Relaxed point defects in LaTa7O19 (P-6c2)

Each is one defect in a periodic cell, named by the atoms that it adds and removes. Nearby atoms may have rearranged, and its site needn't be the most stable one. Unless it was free, the lattice is the bulk crystal's, which may come from another functional.

One interstitial Mg atom (La6MgO114Ta42), loosely relaxed in r2SCAN:
163
Lattice="9.3643 5.4065 0 0 10.813 0 0 0 20.0286" pbc="T T T"
La 3.119 5.423 0.005
Ta 3.127 9.009 0.005
O 5.258 4.902 1.143
O 8.76 7.528 1.125
O 4.745 9.222 1.125
O 2.145 10.312 1.125
O 8.375 10.319 1.089
O 5.586 12.904 1.114
O 7.857 14.605 1.086
O 1.606 3.849 1.157
O 2.497 7.51 1.153
O 0.024 10.825 2.588
O 6.208 10.813 2.631
O 3.142 5.446 2.702
O 0.722 5.869 3.032
Ta 8.194 10.57 3.047
Ta 8.179 14.676 3.025
O 1.501 1.799 3.093
O 3.826 3.086 3.059
Ta 1.993 3.766 3.129
Ta 5.157 5.319 3.122
O 7.119 5.815 3.088
Ta 2.108 7.219 3.118
O 4.909 7.223 3.067
Ta 8.581 7.227 3.123
O 0.725 8.595 3.055
O 7.098 8.629 3.065
Ta 5.122 9.149 3.123
Ta 2.009 10.625 3.122
O 3.861 11.277 3.095
Ta 5.294 12.634 3.06
O 7.784 12.611 3.065
O 6.209 3.607 3.296
O 3.139 8.964 3.329
O 0.02 3.625 3.413
O 2.113 4.092 5.007
O 4.863 5.184 5.007
O 8.702 6.946 5.007
O 2.375 7.02 5.007
O 5.235 9.459 5.007
O 1.702 10.579 5.007
O 7.977 10.741 5.007
O 5.651 12.418 5.007
Mg 7.627 12.681 5.008
O 8.245 14.592 5.006
O 0.021 3.626 6.602
O 6.208 3.607 6.717
O 3.139 8.964 6.685
O 1.5 1.8 6.919
Ta 1.995 3.765 6.885
Ta 5.156 5.32 6.893
O 7.12 5.815 6.925
Ta 2.107 7.219 6.895
O 4.911 7.224 6.946
Ta 8.581 7.227 6.891
O 7.098 8.63 6.95
Ta 5.123 9.148 6.89
Ta 2.009 10.625 6.892
O 3.861 11.278 6.916
O 7.781 12.612 6.949
O 3.827 3.087 6.955
O 0.719 5.873 6.982
O 0.725 8.597 6.959
Ta 8.194 10.57 6.967
Ta 5.295 12.633 6.953
Ta 8.179 14.678 6.988
O 3.141 5.447 7.311
O 0.024 10.826 7.425
O 6.208 10.813 7.383
O 1.605 3.851 8.856
O 5.259 4.905 8.872
O 2.497 7.51 8.86
O 8.76 7.529 8.888
O 4.744 9.224 8.888
O 2.146 10.314 8.889
O 8.374 10.322 8.926
O 5.587 12.904 8.899
O 7.856 14.607 8.927
La 0.012 0.011 10.049
Ta 0.009 3.605 10.038
Ta 6.216 3.611 10.047
La 3.12 5.423 10.008
Ta 3.126 9.009 10.008
La 6.227 10.808 10.05
O 0.63 2.099 11.169
O 4.606 3.828 11.163
O 1.018 4.889 11.17
O 7.227 4.894 11.164
O 3.731 7.5 11.16
O 1.51 9.231 11.162
O 7.756 9.226 11.175
O 4.116 10.292 11.172
O 6.845 12.91 11.172
O 3.121 5.408 12.67
O 9.361 5.411 12.657
O 6.246 10.813 12.672
Ta 0.872 1.811 13.149
O 2.349 3.133 13.106
Ta 4.238 3.732 13.148
Ta 1.115 5.269 13.147
Ta 7.355 5.251 13.146
O 5.477 5.883 13.088
O 1.546 7.214 13.092
Ta 3.997 7.211 13.142
O 7.793 7.201 13.094
O 5.475 8.538 13.089
Ta 7.363 9.129 13.146
Ta 1.134 9.152 13.142
Ta 4.234 10.67 13.145
O 2.34 11.277 13.094
O 8.607 11.311 13.085
O 4.648 12.611 13.088
Ta 7.129 12.624 13.144
O 8.589 13.972 13.089
O -0.001 3.612 13.377
O 6.235 3.602 13.375
O 3.127 9.012 13.379
O 0.624 1.559 15.021
O 4.156 4.075 15.021
O 1.453 5.181 15.021
O 7.688 5.176 15.021
O 3.763 6.973 15.021
O 1.035 9.476 15.021
O 7.284 9.479 15.021
O 4.573 10.581 15.021
O 6.877 12.383 15.021
O 0 3.613 16.665
O 6.235 3.603 16.667
O 3.128 9.012 16.663
Ta 0.873 1.812 16.892
O 2.349 3.134 16.936
Ta 4.239 3.733 16.893
Ta 1.116 5.27 16.897
Ta 7.356 5.252 16.896
Ta 3.998 7.212 16.9
O 7.793 7.202 16.948
Ta 7.364 9.13 16.896
Ta 1.135 9.153 16.9
Ta 4.235 10.67 16.897
O 2.341 11.278 16.947
Ta 7.13 12.625 16.898
O 5.478 5.885 16.952
O 1.546 7.215 16.951
O 5.476 8.54 16.954
O 8.608 11.311 16.956
O 4.648 12.611 16.954
O 8.589 13.973 16.953
O 3.122 5.409 17.372
O 9.362 5.412 17.385
O 6.246 10.814 17.37
O 0.632 2.1 18.873
O 4.607 3.83 18.878
O 1.018 4.89 18.872
O 7.226 4.897 18.878
O 3.733 7.501 18.882
O 1.512 9.234 18.879
O 7.759 9.228 18.866
O 4.117 10.294 18.871
O 6.847 12.911 18.87
La 0.012 0.011 19.993
Ta 0.01 3.606 20.004
Ta 6.218 3.611 19.995
La 6.232 10.807 19.992

One interstitial Mg atom (La6MgO114Ta42, charge +1, atomic moments summing to 0.8 μB), loosely relaxed in r2SCAN:
163
Lattice="9.3643 5.4065 0 0 10.813 0 0 0 20.0286" pbc="T T T"
La 3.117 5.426 0.003
Ta 3.123 9.008 0.001
O 5.254 4.893 1.149
O 8.769 7.526 1.139
O 4.737 9.226 1.143
O 2.139 10.306 1.144
O 8.37 10.314 1.103
O 5.591 12.906 1.128
O 7.859 14.602 1.097
O 1.602 3.854 1.165
O 2.497 7.51 1.161
O 0.032 10.825 2.603
O 6.201 10.804 2.639
O 3.139 5.46 2.699
O 0.724 5.857 3.037
O 0.711 8.575 3.047
Ta 8.196 10.564 3.047
Ta 8.182 14.679 3.023
O 1.51 1.808 3.1
O 3.845 3.121 3.058
Ta 1.996 3.781 3.13
Ta 5.147 5.297 3.122
O 7.12 5.801 3.082
Ta 2.101 7.23 3.119
O 4.922 7.211 3.07
Ta 8.584 7.225 3.125
O 7.106 8.625 3.067
Ta 5.128 9.123 3.125
Ta 2.022 10.649 3.125
O 3.854 11.312 3.106
Ta 5.305 12.636 3.059
O 7.77 12.605 3.068
O 6.217 3.606 3.318
O 3.139 8.971 3.335
O 0.021 3.619 3.432
O 2.117 4.104 5.007
O 4.846 5.184 5.008
O 8.712 6.931 5.007
O 2.372 7.025 5.008
O 5.227 9.461 5.007
O 1.681 10.554 5.007
O 7.974 10.742 5.007
O 5.654 12.426 5.007
Mg 7.629 12.682 5.007
O 8.262 14.584 5.007
O 0.022 3.619 6.583
O 6.216 3.607 6.696
O 3.138 8.971 6.679
O 1.51 1.809 6.914
Ta 1.997 3.78 6.884
Ta 5.147 5.299 6.893
O 7.121 5.802 6.931
Ta 2.098 7.23 6.895
O 4.924 7.213 6.943
Ta 8.584 7.225 6.889
O 7.107 8.627 6.948
Ta 5.127 9.124 6.889
Ta 2.023 10.65 6.889
O 3.855 11.312 6.906
O 7.766 12.606 6.947
O 3.845 3.121 6.958
O 0.721 5.859 6.977
O 0.708 8.575 6.968
Ta 8.195 10.563 6.967
Ta 5.307 12.636 6.956
Ta 8.181 14.682 6.99
O 3.138 5.461 7.314
O 0.033 10.826 7.411
O 6.201 10.805 7.375
O 1.601 3.856 8.849
O 5.256 4.897 8.865
O 2.497 7.51 8.853
O 8.768 7.526 8.875
O 4.736 9.227 8.871
O 2.141 10.308 8.87
O 8.37 10.317 8.913
O 5.591 12.908 8.885
O 7.86 14.604 8.917
La 0.018 0.011 10.05
Ta 0.012 3.602 10.044
La 3.119 5.427 10.01
Ta 3.124 9.009 10.012
La 6.227 10.805 10.05
Ta 6.217 3.614 10.057
O 0.63 2.099 11.162
O 4.608 3.828 11.158
O 1.016 4.887 11.164
O 7.228 4.898 11.156
O 3.729 7.503 11.154
O 1.51 9.233 11.155
O 7.757 9.225 11.164
O 4.115 10.29 11.161
O 6.839 12.911 11.163
O 3.121 5.409 12.668
O 9.361 5.409 12.654
O 6.243 10.813 12.664
Ta 0.873 1.808 13.15
O 2.349 3.133 13.1
Ta 4.236 3.73 13.149
Ta 1.114 5.269 13.147
Ta 7.356 5.257 13.147
O 5.48 5.89 13.084
O 1.537 7.212 13.085
Ta 4.001 7.213 13.142
O 7.794 7.205 13.09
O 5.472 8.547 13.085
Ta 1.128 9.147 13.141
Ta 7.368 9.137 13.145
Ta 4.234 10.665 13.144
O 2.344 11.28 13.089
O 8.597 11.298 13.081
O 4.657 12.61 13.086
Ta 7.12 12.624 13.145
O 8.585 13.967 13.083
O 0.002 3.61 13.373
O 6.234 3.606 13.369
O 3.122 9.01 13.374
O 0.629 1.558 15.021
O 4.156 4.072 15.02
O 1.448 5.185 15.021
O 7.685 5.179 15.021
O 3.767 6.976 15.021
O 1.031 9.469 15.021
O 7.282 9.474 15.02
O 4.567 10.585 15.021
O 6.88 12.384 15.021
O 0.003 3.611 16.667
O 6.235 3.607 16.672
O 3.123 9.011 16.667
Ta 0.874 1.809 16.892
O 2.35 3.134 16.941
Ta 4.236 3.73 16.892
Ta 1.115 5.27 16.896
Ta 7.357 5.257 16.895
Ta 4.002 7.214 16.899
Ta 1.129 9.147 16.9
Ta 7.369 9.138 16.896
Ta 4.235 10.665 16.897
Ta 7.122 12.624 16.897
O 5.481 5.891 16.956
O 1.538 7.213 16.957
O 7.795 7.205 16.952
O 5.473 8.549 16.956
O 2.345 11.28 16.951
O 8.598 11.299 16.958
O 4.657 12.61 16.956
O 8.585 13.968 16.958
O 3.122 5.41 17.373
O 9.361 5.41 17.388
O 6.244 10.814 17.377
O 0.633 2.1 18.88
O 4.609 3.83 18.883
O 1.016 4.888 18.878
O 7.227 4.898 18.886
O 3.731 7.504 18.888
O 1.512 9.236 18.887
O 7.76 9.226 18.876
O 4.115 10.291 18.881
O 6.84 12.911 18.879
La 0.014 0.011 19.992
Ta 0.014 3.603 19.998
Ta 6.218 3.613 19.985
La 6.231 10.802 19.991

One interstitial Al atom (AlLa6O114Ta42, charge +3), loosely relaxed in r2SCAN:
163
Lattice="9.3643 5.4065 0 0 10.813 0 0 0 20.0286" pbc="T T T"
Ta 3.112 9 0
La 0.024 10.791 0.004
O 1.645 3.785 1.109
O 5.252 4.92 1.142
O 5.533 12.929 1.135
O 2.508 7.494 1.163
O 8.797 7.488 1.191
O 4.726 9.198 1.17
O 8.386 10.249 1.161
O 2.136 10.298 1.177
O 7.847 14.615 1.159
O 3.123 5.428 2.644
O 6.245 10.753 2.61
O 0.048 10.756 2.723
O 1.663 1.855 3.016
Ta 1.899 3.839 3.009
Ta 5.161 5.293 3.032
Ta 5.545 12.589 3.008
O 0.798 5.703 3.099
O 7.003 5.918 3.07
Ta 2.219 7.205 3.134
Ta 8.479 7.173 3.132
O 0.63 8.272 3.059
O 7.045 8.589 3.115
Ta 5.068 9.141 3.141
Ta 8.21 10.539 3.133
Ta 2.111 10.806 3.118
O 3.995 11.282 3.053
O 7.666 12.536 3.116
Ta 8.276 14.51 3.121
O 3.932 3.227 3.18
O 4.723 7.207 3.161
O 6.278 14.43 3.295
O 3.061 9.008 3.353
O 0.01 3.542 3.471
Al 4.023 3.328 5.011
O 2.282 3.834 5.007
O 4.792 4.978 5.011
O 2.452 6.945 5.017
O 8.753 6.896 5.001
O 5.173 9.528 5.018
O 7.859 10.594 5.008
O 1.805 10.671 5.012
O 5.185 12.731 5.01
O 8.311 14.825 5.005
O 0.01 3.562 6.524
O 3.08 8.994 6.679
O 6.261 14.422 6.715
O 3.915 3.218 6.841
O 0.789 5.703 6.938
O 7.063 5.865 6.942
Ta 2.175 7.217 6.897
O 4.813 7.195 6.858
Ta 8.548 7.165 6.876
O 7.076 8.585 6.915
Ta 5.101 9.104 6.888
Ta 8.196 10.543 6.888
Ta 2.126 10.795 6.902
O 7.658 12.542 6.904
Ta 8.244 14.541 6.893
O 1.581 1.853 6.99
Ta 1.896 3.849 7.008
Ta 5.18 5.293 6.99
O 0.609 8.283 6.955
O 3.962 11.337 6.978
Ta 5.535 12.587 7.018
O 0.067 10.743 7.304
O 3.13 5.443 7.357
O 6.231 10.75 7.408
O 8.798 7.489 8.833
O 4.729 9.194 8.848
O 2.143 10.299 8.847
O 1.644 3.785 8.905
O 5.257 4.923 8.876
O 2.506 7.493 8.856
O 8.384 10.253 8.859
O 5.532 12.932 8.889
O 7.841 14.615 8.863
Ta 3.114 9.002 10.023
La 0.026 10.79 10.013
La 6.229 10.768 10.05
La 3.11 5.426 10.071
Ta 9.336 8.976 10.066
Ta 6.27 14.429 10.089
O 1.505 9.219 11.149
O 7.73 9.188 11.147
O 4.119 10.276 11.146
O 6.86 12.901 11.13
O 0.598 2.068 11.163
O 4.637 3.84 11.156
O 0.981 4.867 11.153
O 7.248 4.901 11.153
O 3.728 7.502 11.16
O 6.236 10.801 12.64
O 3.116 5.405 12.665
O 0.003 10.795 12.671
O 2.355 3.136 13.085
Ta 4.246 3.73 13.149
Ta 1.104 5.242 13.148
O 5.475 5.88 13.087
O 1.506 7.182 13.079
O 7.772 7.202 13.102
O 5.464 8.558 13.098
Ta 1.101 9.101 13.146
Ta 4.233 10.647 13.148
O 8.561 11.239 13.085
O 2.379 11.308 13.082
O 4.704 12.607 13.082
O 8.575 13.923 13.077
Ta 0.894 1.786 13.152
Ta 7.363 5.27 13.16
Ta 4.009 7.214 13.15
Ta 7.375 9.146 13.158
Ta 7.09 12.608 13.152
O 0.002 3.582 13.373
O 6.246 3.609 13.363
O 3.104 9.002 13.366
O 0.646 1.544 15.024
O 4.164 4.054 15.025
O 1.433 5.169 15.022
O 7.692 5.167 15.027
O 3.751 6.968 15.022
O 1.021 9.434 15.024
O 7.266 9.474 15.023
O 4.559 10.589 15.024
O 6.889 12.373 15.026
O 0 3.582 16.673
O 6.249 3.608 16.691
O 3.105 9.006 16.676
Ta 0.892 1.785 16.895
Ta 4.247 3.725 16.898
Ta 1.111 5.236 16.894
Ta 7.355 5.278 16.891
Ta 3.999 7.216 16.896
Ta 1.105 9.104 16.903
Ta 7.372 9.149 16.889
Ta 4.234 10.647 16.904
Ta 7.103 12.609 16.9
O 2.349 3.142 16.963
O 5.473 5.888 16.959
O 1.525 7.181 16.968
O 7.768 7.207 16.951
O 5.459 8.566 16.95
O 8.568 11.239 16.962
O 2.374 11.305 16.968
O 4.693 12.607 16.967
O 8.588 13.911 16.975
O 3.119 5.402 17.383
O 6.238 10.807 17.41
O 9.362 16.202 17.376
O 0.597 2.069 18.886
O 4.64 3.839 18.892
O 0.979 4.869 18.893
O 7.246 4.903 18.897
O 3.73 7.507 18.886
O 1.507 9.223 18.898
O 7.731 9.192 18.899
O 4.118 10.279 18.902
O 6.862 12.902 18.921
La 3.109 5.429 19.971
Ta 9.34 8.981 19.978
La 6.231 10.766 20.001
Ta 6.269 14.43 19.963

One interstitial Al atom (AlLa6O114Ta42, charge +1), loosely relaxed in r2SCAN:
163
Lattice="9.3643 5.4065 0 0 10.813 0 0 0 20.0286" pbc="T T T"
La 3.113 5.441 0.006
Ta 3.122 9.013 0.006
O 5.269 4.917 1.133
O 8.765 7.543 1.14
O 4.742 9.232 1.136
O 2.155 10.332 1.136
O 8.381 10.346 1.097
O 5.592 12.905 1.117
O 7.876 14.563 1.111
O 1.6 3.868 1.169
O 2.481 7.526 1.156
O 0.033 0.024 2.604
O 6.204 10.807 2.642
O 3.129 5.477 2.712
O 0.7 5.874 3.029
Ta 8.196 10.535 3.019
Ta 5.293 12.647 3.037
Ta 8.161 14.72 3.006
O 1.508 1.821 3.091
O 3.844 3.14 3.072
Ta 1.992 3.786 3.138
Ta 5.122 5.304 3.121
O 7.136 5.793 3.111
Ta 2.067 7.243 3.121
O 4.945 7.222 3.056
Ta 8.586 7.233 3.138
O 0.688 8.6 3.059
O 7.118 8.645 3.09
Ta 5.118 9.132 3.125
Ta 2.022 10.654 3.127
O 3.857 11.325 3.137
O 7.731 12.604 3.186
O 6.202 3.623 3.259
O 3.135 8.976 3.328
O 0.019 3.632 3.477
O 2.141 4.112 5.012
O 4.898 5.203 5.015
O 8.729 6.915 5.011
O 2.336 7.043 5.01
O 5.239 9.461 5.009
O 1.696 10.579 5.011
O 7.995 10.866 5.013
O 5.758 12.472 5.013
Al 7.574 12.635 5.012
O 8.177 14.368 5.012
O 0.022 3.63 6.551
O 3.135 8.971 6.694
O 6.198 3.627 6.768
O 7.734 12.609 6.839
O 1.502 1.815 6.931
Ta 1.995 3.784 6.886
Ta 5.133 5.322 6.908
O 7.141 5.796 6.913
Ta 2.068 7.24 6.9
Ta 8.592 7.23 6.886
O 7.121 8.652 6.932
Ta 5.117 9.148 6.893
Ta 2.021 10.648 6.896
O 3.865 11.307 6.886
O 3.83 3.112 6.958
O 0.702 5.872 6.995
O 4.955 7.231 6.967
O 0.688 8.599 6.963
Ta 8.197 10.534 7.004
Ta 5.293 12.649 6.987
Ta 8.16 14.718 7.017
O 3.136 5.475 7.307
O 0.033 0.02 7.424
O 6.208 10.811 7.382
O 1.6 3.868 8.855
O 5.273 4.921 8.891
O 2.483 7.523 8.865
O 8.763 7.544 8.882
O 4.743 9.234 8.886
O 2.156 10.332 8.888
O 8.382 10.349 8.93
O 5.593 12.904 8.908
O 7.875 14.56 8.913
La 3.116 5.44 10.015
Ta 3.125 9.012 10.013
La 0.027 0.018 10.057
Ta 0.02 3.6 10.055
Ta 6.204 3.614 10.075
La 6.221 10.802 10.07
O 0.646 2.102 11.166
O 4.602 3.819 11.163
O 1.02 4.893 11.175
O 7.239 4.892 11.15
O 3.735 7.507 11.162
O 1.512 9.238 11.162
O 7.762 9.227 11.174
O 4.117 10.295 11.179
O 6.844 12.911 11.177
O 0.002 0.006 12.654
O 3.125 5.411 12.674
O 6.247 10.812 12.678
O 2.351 3.136 13.113
O 5.487 5.881 13.081
O 1.541 7.217 13.094
Ta 4.011 7.213 13.147
O 7.809 7.199 13.095
O 5.487 8.532 13.091
Ta 1.139 9.151 13.146
O 2.34 11.28 13.104
O 8.609 11.314 13.091
O 4.65 12.615 13.095
O 8.585 13.983 13.094
Ta 0.87 1.813 13.158
Ta 4.236 3.733 13.158
Ta 7.365 5.246 13.151
Ta 1.118 5.275 13.154
Ta 7.369 9.129 13.152
Ta 4.231 10.675 13.152
Ta 7.131 12.624 13.152
O 0.004 3.616 13.378
O 6.236 3.604 13.373
O 3.132 9.011 13.382
O 0.623 1.56 15.026
O 4.16 4.079 15.027
O 1.457 5.186 15.028
O 7.683 5.184 15.026
O 3.779 6.974 15.026
O 1.033 9.478 15.024
O 7.289 9.475 15.026
O 4.579 10.58 15.024
O 6.878 12.389 15.027
O 0.007 3.618 16.674
O 6.234 3.608 16.683
O 3.131 9.011 16.665
Ta 0.871 1.813 16.893
O 2.353 3.128 16.94
Ta 4.232 3.727 16.894
Ta 1.118 5.282 16.901
Ta 7.361 5.253 16.901
Ta 4.009 7.215 16.906
Ta 7.372 9.136 16.9
Ta 1.14 9.159 16.902
Ta 4.236 10.669 16.898
O 2.337 11.271 16.945
Ta 7.133 12.629 16.901
O 5.491 5.895 16.969
O 1.544 7.221 16.958
O 7.808 7.205 16.959
O 5.483 8.545 16.961
O 8.608 11.314 16.96
O 4.648 12.611 16.956
O 8.588 13.983 16.957
O 3.128 5.411 17.376
O 9.363 5.415 17.398
O 6.249 10.817 17.375
O 0.648 2.102 18.886
O 4.602 3.822 18.888
O 1.021 4.895 18.876
O 7.237 4.897 18.902
O 3.737 7.509 18.889
O 1.513 9.242 18.888
O 7.764 9.231 18.878
O 4.116 10.299 18.874
O 6.845 12.913 18.876
La 0.029 0.017 19.991
Ta 0.022 3.602 19.996
Ta 6.204 3.616 19.977
La 6.223 10.801 19.979

One interstitial Al atom (AlLa6O114Ta42, charge +2, atomic moments summing to 0.8 μB), loosely relaxed in r2SCAN:
163
Lattice="9.3643 5.4065 0 0 10.813 0 0 0 20.0286" pbc="T T T"
Ta 3.112 8.998 0.006
La 0.023 10.794 0.006
O 1.653 3.782 1.098
O 5.256 4.922 1.125
O 8.39 10.257 1.143
O 5.535 12.927 1.12
O 7.854 14.609 1.15
O 2.503 7.491 1.151
O 8.795 7.49 1.184
O 4.729 9.193 1.156
O 2.141 10.303 1.168
O 3.125 5.426 2.642
O 6.242 10.754 2.602
O 0.046 10.754 2.721
O 1.657 1.857 3.012
Ta 1.893 3.845 3.011
Ta 5.157 5.293 3.032
Ta 5.546 12.591 3.008
O 0.798 5.702 3.089
O 7.001 5.924 3.072
Ta 2.219 7.201 3.134
Ta 8.476 7.171 3.134
O 0.629 8.27 3.057
O 7.04 8.59 3.116
Ta 5.064 9.142 3.138
Ta 8.203 10.539 3.134
Ta 2.11 10.811 3.117
O 3.993 11.286 3.054
O 7.666 12.536 3.105
Ta 8.272 14.507 3.117
O 3.931 3.223 3.182
O 4.719 7.211 3.153
O 3.056 9.007 3.341
O 6.276 14.433 3.276
O 0.006 3.544 3.465
Al 4.025 3.331 5.011
O 2.282 3.835 5.006
O 4.8 4.979 5.01
O 2.444 6.943 5.017
O 8.753 6.896 5.001
O 5.173 9.512 5.017
O 7.873 10.62 5.008
O 1.82 10.676 5.012
O 5.197 12.736 5.01
O 8.303 14.808 5.004
O 0.007 3.561 6.531
O 6.259 3.614 6.737
O 3.075 8.995 6.69
O 3.914 3.216 6.838
O 0.788 5.703 6.944
O 7.057 5.873 6.94
Ta 2.176 7.213 6.897
O 4.802 7.201 6.868
Ta 8.536 7.164 6.875
O 7.068 8.585 6.914
Ta 5.095 9.11 6.89
Ta 8.191 10.543 6.885
Ta 2.124 10.8 6.904
O 7.658 12.543 6.915
Ta 8.241 14.539 6.895
O 1.584 1.855 6.996
Ta 1.891 3.853 7.004
Ta 5.172 5.296 6.988
O 0.609 8.283 6.959
O 3.965 11.333 6.976
Ta 5.538 12.59 7.016
O 0.064 10.744 7.306
O 3.13 5.441 7.362
O 6.23 10.751 7.414
O 8.796 7.491 8.839
O 1.651 3.783 8.915
O 5.26 4.924 8.893
O 2.501 7.492 8.868
O 4.734 9.193 8.864
O 2.147 10.304 8.856
O 8.387 10.259 8.877
O 5.535 12.928 8.902
O 7.849 14.61 8.872
Ta 3.115 9.001 10.019
La 0.024 10.793 10.012
Ta 6.266 3.617 10.081
La 3.114 5.424 10.068
Ta 9.336 8.981 10.057
La 6.233 10.772 10.05
O 6.862 12.901 11.137
O 0.598 2.067 11.168
O 4.635 3.834 11.163
O 0.984 4.867 11.158
O 7.251 4.899 11.157
O 3.73 7.501 11.165
O 1.504 9.22 11.153
O 7.731 9.186 11.152
O 4.119 10.277 11.151
O 6.236 10.8 12.642
O 3.117 5.404 12.668
O 0.004 10.795 12.674
Ta 0.894 1.786 13.15
O 2.356 3.135 13.087
Ta 4.248 3.729 13.149
Ta 1.106 5.24 13.147
O 5.476 5.881 13.088
O 1.507 7.181 13.08
Ta 4.009 7.213 13.149
O 7.772 7.201 13.103
O 5.464 8.557 13.099
Ta 1.103 9.101 13.146
Ta 4.234 10.646 13.148
O 8.563 11.239 13.085
O 2.379 11.308 13.083
O 4.703 12.606 13.085
O 8.578 13.921 13.08
Ta 7.363 5.268 13.16
Ta 7.376 9.146 13.157
Ta 7.091 12.608 13.151
O 0.003 3.581 13.376
O 6.247 3.608 13.365
O 3.104 9.001 13.369
O 0.645 1.544 15.024
O 4.166 4.057 15.024
O 1.436 5.166 15.022
O 7.694 5.165 15.027
O 3.75 6.968 15.022
O 1.024 9.437 15.024
O 7.268 9.474 15.024
O 4.56 10.585 15.025
O 6.887 12.373 15.026
O 0.001 3.581 16.671
O 6.25 3.608 16.687
O 3.105 9.005 16.675
Ta 0.891 1.786 16.897
Ta 4.249 3.725 16.899
Ta 1.111 5.235 16.896
Ta 7.356 5.276 16.893
Ta 3.999 7.215 16.897
O 7.768 7.205 16.949
O 5.46 8.563 16.949
Ta 1.105 9.104 16.904
Ta 7.374 9.149 16.892
Ta 4.235 10.646 16.905
Ta 7.102 12.608 16.903
O 2.352 3.14 16.96
O 5.474 5.887 16.959
O 1.524 7.181 16.966
O 8.568 11.239 16.96
O 2.375 11.306 16.966
O 4.693 12.605 16.965
O 8.589 13.91 16.973
O 3.12 5.401 17.38
O -0.001 10.795 17.373
O 6.238 10.804 17.408
O 0.597 2.068 18.881
O 4.638 3.834 18.885
O 0.983 4.87 18.887
O 7.249 4.9 18.893
O 3.731 7.505 18.881
O 1.505 9.224 18.895
O 7.732 9.19 18.895
O 4.117 10.279 18.897
O 6.863 12.901 18.914
Ta 6.265 3.618 19.971
La 3.112 5.425 19.974
Ta 9.34 8.985 19.988
La 6.233 10.767 20.004

One interstitial Co atom (CoLa6O114Ta42, charge +3, atomic moments summing to 1.9 μB), loosely relaxed in r2SCAN:
163
Lattice="9.3643 5.4065 0 0 10.813 0 0 0 20.0286" pbc="T T T"
O 1.643 3.785 1.094
O 5.25 4.907 1.14
O 8.379 10.246 1.15
O 5.541 12.922 1.106
O 7.845 14.62 1.146
O 2.511 7.493 1.155
O 8.799 7.49 1.179
O 4.729 9.197 1.164
O 2.14 10.298 1.167
O 3.126 5.43 2.649
O 6.232 10.752 2.604
O 0.058 10.752 2.705
O 1.613 1.857 3.028
Ta 1.892 3.842 2.983
Ta 5.165 5.278 3.037
O 3.966 11.33 3.043
Ta 5.533 12.59 2.98
O 3.923 3.208 3.112
O 0.791 5.71 3.069
O 7.034 5.882 3.068
Ta 2.197 7.211 3.118
Ta 8.514 7.166 3.127
O 0.625 8.288 3.056
O 7.058 8.578 3.098
Ta 5.091 9.109 3.127
Ta 8.199 10.552 3.118
Ta 2.116 10.793 3.11
O 7.672 12.541 3.086
Ta 8.256 14.528 3.113
O 4.769 7.193 3.153
O 3.076 9.002 3.338
O 6.267 14.418 3.294
O 0.006 3.558 3.467
Co 3.958 3.213 5
O 2.255 3.876 4.999
O 4.788 4.987 5
O 2.452 6.944 5
O 8.756 6.901 5.001
O 5.173 9.524 5
O 7.863 10.597 4.999
O 1.797 10.66 5.001
O 5.244 12.683 5.001
O 8.311 14.824 5.001
O 0.007 3.557 6.533
O 3.074 9.002 6.662
O 6.267 14.419 6.707
O 4.767 7.195 6.844
O 3.924 3.21 6.887
O 0.791 5.71 6.926
O 7.032 5.884 6.929
Ta 2.198 7.212 6.882
Ta 8.51 7.166 6.874
O 0.625 8.286 6.945
O 7.058 8.58 6.9
Ta 5.089 9.111 6.873
Ta 8.199 10.55 6.88
Ta 2.116 10.795 6.892
O 7.671 12.541 6.91
Ta 8.257 14.528 6.888
O 1.618 1.859 6.971
Ta 1.892 3.844 7.016
Ta 5.163 5.279 6.964
O 3.968 11.326 6.956
Ta 5.534 12.59 7.021
O 0.058 10.752 7.295
O 3.126 5.43 7.352
O 6.233 10.752 7.396
O 2.511 7.494 8.845
O 8.8 7.49 8.821
O 4.727 9.199 8.836
O 2.14 10.301 8.835
O 1.642 3.789 8.905
O 5.251 4.909 8.861
O 8.381 10.25 8.851
O 5.542 12.923 8.894
O 7.845 14.622 8.854
Ta 3.116 9.003 10.013
La 0.025 10.796 10.009
La 6.228 10.768 10.043
Ta 6.271 3.622 10.08
La 3.118 5.432 10.068
Ta 9.331 8.979 10.065
O 4.639 3.841 11.148
O 0.979 4.87 11.143
O 7.248 4.906 11.145
O 1.507 9.222 11.138
O 7.725 9.188 11.14
O 4.119 10.279 11.136
O 6.866 12.905 11.123
O 0.597 2.07 11.155
O 3.73 7.506 11.15
O 6.239 10.805 12.63
O 3.116 5.404 12.652
O 0.001 10.799 12.665
Ta 0.899 1.789 13.143
O 2.353 3.144 13.075
Ta 4.252 3.732 13.141
Ta 1.109 5.238 13.143
Ta 7.357 5.278 13.15
O 5.467 5.879 13.08
O 1.527 7.183 13.07
Ta 3.997 7.216 13.143
O 7.761 7.206 13.091
O 5.458 8.563 13.089
Ta 1.104 9.106 13.137
Ta 4.237 10.65 13.137
O 8.57 11.244 13.074
O 2.379 11.31 13.069
O 4.699 12.61 13.071
Ta 7.101 12.61 13.141
O 8.587 13.917 13.066
Ta 7.37 9.145 13.151
O 6.252 3.61 13.353
O 3.105 9.008 13.359
O 9.363 8.989 13.363
O 0.648 1.547 15.014
O 4.163 4.057 15.015
O 1.434 5.171 15.015
O 7.697 5.169 15.013
O 3.75 6.969 15.015
O 1.026 9.438 15.014
O 7.266 9.479 15.014
O 4.559 10.592 15.014
O 6.89 12.374 15.014
O 0.001 3.584 16.665
O 6.249 3.61 16.676
O 3.108 9.006 16.671
Ta 0.896 1.789 16.884
Ta 4.249 3.73 16.888
Ta 1.108 5.242 16.887
Ta 7.361 5.273 16.877
O 5.473 5.882 16.949
Ta 4.004 7.216 16.886
O 7.77 7.205 16.936
O 5.463 8.561 16.94
Ta 1.107 9.108 16.891
Ta 7.372 9.145 16.876
Ta 4.235 10.651 16.891
Ta 7.101 12.611 16.887
O 2.353 3.142 16.954
O 1.52 7.185 16.961
O 8.57 11.247 16.954
O 2.377 11.307 16.958
O 4.698 12.609 16.959
O 8.584 13.925 16.961
O 3.118 5.406 17.376
O 0.003 10.799 17.367
O 6.239 10.805 17.397
O 0.599 2.07 18.874
O 4.641 3.843 18.88
O 0.979 4.871 18.885
O 7.249 4.908 18.885
O 3.733 7.506 18.879
O 1.509 9.224 18.89
O 7.728 9.189 18.887
O 4.12 10.28 18.893
O 6.868 12.906 18.906
Ta 6.273 3.621 19.949
La 3.116 5.429 19.964
Ta 3.116 9.003 20.017
Ta 9.333 8.978 19.964
La 0.026 10.793 20.023
La 6.232 10.769 19.986
